Relaxed structures from a DFT study of Fe on W's site beside an adatom of H in free-standing monolayer 2H-WSe2

They can include metastable forms and reference structures, such as a clean host or a free molecule. Learned potentials proposed many of the starting structures, and made any amorphous part.

A slab (FeHSe72W35, charge -1, net moment 2 μB), relaxed in rev-vdW-DF2:
109
Lattice="19.8263 0 0 -9.9132 17.1701 0 0 0 19" pbc="T T F"
Se 3.306 1.909 7.197
Se 6.619 1.904 7.215
Se 9.923 1.906 7.238
Se -0.008 1.952 7.207
Se -1.66 4.778 7.228
Se 1.654 4.813 7.191
Se 4.959 4.781 7.215
Se 8.266 4.773 7.234
Se 11.57 4.767 7.249
Se -3.307 7.631 7.244
Se -0.002 7.646 7.232
Se 3.308 7.649 7.23
Se 6.612 7.64 7.238
Se 9.914 7.636 7.249
Se 13.218 7.631 7.25
Se -4.958 10.49 7.243
Se -1.648 10.495 7.238
Se 1.66 10.506 7.241
Se -6.606 13.343 7.228
Se -3.293 13.345 7.232
Se 0.015 13.355 7.241
Se -8.228 16.188 7.208
Se -4.919 16.196 7.19
Se -1.635 16.211 7.23
Se 13.223 1.901 7.268
Se 16.501 1.874 7.283
Se 14.87 4.761 7.259
Se 4.964 10.509 7.253
Se 8.258 10.501 7.268
Se 11.558 10.497 7.259
Se 3.329 13.369 7.276
Se 6.629 13.385 7.294
Se 9.874 13.353 7.282
Se 1.669 16.214 7.253
Se 4.993 16.218 7.294
Se 8.43 16.314 7.563
Fe 0.364 0.211 8.734
W 9.915 -0.001 8.92
W 1.644 2.915 8.859
W 4.957 2.862 8.88
W 8.26 2.858 8.908
W 11.56 2.861 8.932
W 18.122 2.889 8.92
W -3.296 5.729 8.928
W 0.008 5.731 8.902
W 3.3 5.731 8.897
W 6.605 5.724 8.908
W 9.913 5.723 8.923
W 13.217 5.726 8.932
W -4.953 8.587 8.927
W -1.652 8.59 8.918
W 1.653 8.593 8.914
W 4.957 8.588 8.92
W 8.258 8.58 8.931
W 11.567 8.583 8.932
W -3.3 11.444 8.918
W 0.003 11.449 8.922
W 3.305 11.445 8.936
W -6.599 11.452 8.928
W 11.563 14.249 8.92
W -4.947 14.312 8.902
W -1.645 14.306 8.914
W 1.651 14.309 8.937
W -6.567 17.136 8.859
W -3.3 17.163 8.897
W 16.462 0.027 9.037
W 14.866 2.864 8.954
W 6.599 11.449 8.952
W 9.913 11.442 8.954
W 8.255 14.243 9.037
W 4.967 14.314 8.981
W 3.302 17.16 8.952
Se 0.009 1.831 10.468
Se 3.286 1.898 10.529
Se -8.323 16.263 10.468
Se 6.594 1.906 10.574
Se 9.899 1.907 10.601
Se 13.201 1.913 10.625
Se -1.631 4.781 10.604
Se 1.652 4.767 10.582
Se 4.947 4.758 10.574
Se 8.252 4.764 10.591
Se 11.56 4.771 10.608
Se 14.871 4.786 10.616
Se -3.297 7.636 10.606
Se 0.004 7.631 10.59
Se 3.301 7.625 10.59
Se 6.601 7.619 10.6
Se 9.912 7.626 10.608
Se 13.222 7.633 10.61
Se -4.949 10.496 10.606
Se -1.65 10.494 10.601
Se 1.647 10.488 10.606
Se 4.946 10.477 10.618
Se 8.257 10.476 10.625
Se 11.581 10.485 10.616
Se 3.289 13.346 10.627
Se -6.589 13.367 10.604
Se -3.303 13.358 10.59
Se -0.007 13.352 10.606
Se -4.959 16.218 10.583
Se -1.66 16.216 10.59
Se 1.633 16.215 10.618
Se 16.518 1.955 10.66
Se 6.581 13.309 10.678
Se 9.952 13.327 10.661
Se 4.903 16.215 10.679
Se 8.236 16.201 10.782
H 7.264 15.64 11.81

A slab (FeHSe72W35, charge -2, net moment 5 μB), relaxed in rev-vdW-DF2:
109
Lattice="19.8263 0 0 -9.9132 17.1701 0 0 0 19" pbc="T T F"
Se 3.301 1.906 7.236
Se 6.614 1.905 7.239
Se -0.008 1.989 7.212
Se -1.659 4.793 7.247
Se 1.654 4.806 7.223
Se 4.956 4.775 7.239
Se -0.002 7.646 7.249
Se 3.304 7.645 7.245
Se -6.592 13.337 7.247
Se -3.293 13.346 7.249
Se -8.195 16.169 7.212
Se -4.925 16.199 7.223
Se -1.64 16.209 7.245
Se 9.919 1.905 7.253
Se 13.224 1.902 7.273
Se 16.521 1.886 7.292
Se 8.264 4.771 7.251
Se 11.57 4.768 7.261
Se 14.873 4.765 7.269
Se -3.305 7.637 7.257
Se 6.61 7.637 7.253
Se 9.914 7.636 7.261
Se 13.22 7.633 7.263
Se -4.952 10.49 7.257
Se -1.649 10.495 7.252
Se 1.653 10.5 7.252
Se 4.956 10.499 7.26
Se 8.259 10.501 7.273
Se 11.563 10.498 7.269
Se 0.007 13.352 7.252
Se 3.31 13.358 7.275
Se 6.602 13.361 7.271
Se 9.894 13.364 7.292
Se 1.657 16.212 7.26
Se 4.959 16.207 7.27
Se 8.316 16.248 7.457
Fe 0.204 0.119 8.839
W -1.675 2.91 8.935
W 1.667 2.919 8.904
W 4.957 2.862 8.912
W 8.261 2.858 8.926
W 11.562 2.859 8.941
W -3.299 5.74 8.942
W 0.004 5.74 8.926
W 3.301 5.739 8.92
W 6.606 5.725 8.926
W 9.913 5.723 8.935
W 13.219 5.726 8.943
W -4.951 8.588 8.941
W -1.651 8.594 8.935
W 1.652 8.595 8.93
W 4.953 8.586 8.933
W 8.257 8.583 8.941
W 11.568 8.585 8.943
W -6.591 11.443 8.943
W -3.297 11.444 8.935
W 0.001 11.448 8.935
W 3.299 11.442 8.943
W -8.231 14.265 8.935
W -4.94 14.304 8.926
W -1.644 14.304 8.93
W 1.645 14.306 8.943
W -6.552 17.154 8.904
W -3.293 17.159 8.92
W -0.001 17.167 8.933
W 16.428 0.003 9.001
W 14.87 2.863 8.956
W 6.59 11.447 8.953
W 9.914 11.446 8.957
W 8.218 14.225 9.001
W 4.952 14.306 8.968
W 3.295 17.154 8.953
Se 0.01 1.929 10.569
Se 3.295 1.903 10.573
Se 6.601 1.905 10.597
Se 9.904 1.906 10.613
Se 13.208 1.908 10.627
Se 16.532 1.936 10.641
Se -1.642 4.792 10.624
Se 1.657 4.785 10.609
Se 4.951 4.764 10.597
Se 8.254 4.766 10.606
Se 11.563 4.769 10.618
Se 14.871 4.779 10.626
Se -3.299 7.64 10.622
Se 0.004 7.639 10.611
Se 3.301 7.631 10.61
Se 6.603 7.624 10.613
Se 9.912 7.629 10.618
Se 13.221 7.633 10.621
Se -4.946 10.493 10.623
Se -1.648 10.495 10.618
Se 1.646 10.49 10.62
Se 4.943 10.478 10.625
Se 8.256 10.485 10.627
Se 11.575 10.489 10.626
Se 3.286 13.344 10.629
Se 9.942 13.348 10.641
Se -6.584 13.353 10.624
Se -3.296 13.354 10.611
Se -0.005 13.351 10.62
Se -8.238 16.215 10.569
Se -4.941 16.213 10.61
Se -1.654 16.213 10.61
Se 1.633 16.212 10.624
Se 6.568 13.31 10.673
Se 4.897 16.203 10.673
Se 8.226 16.196 10.683
H 7.324 15.674 11.788
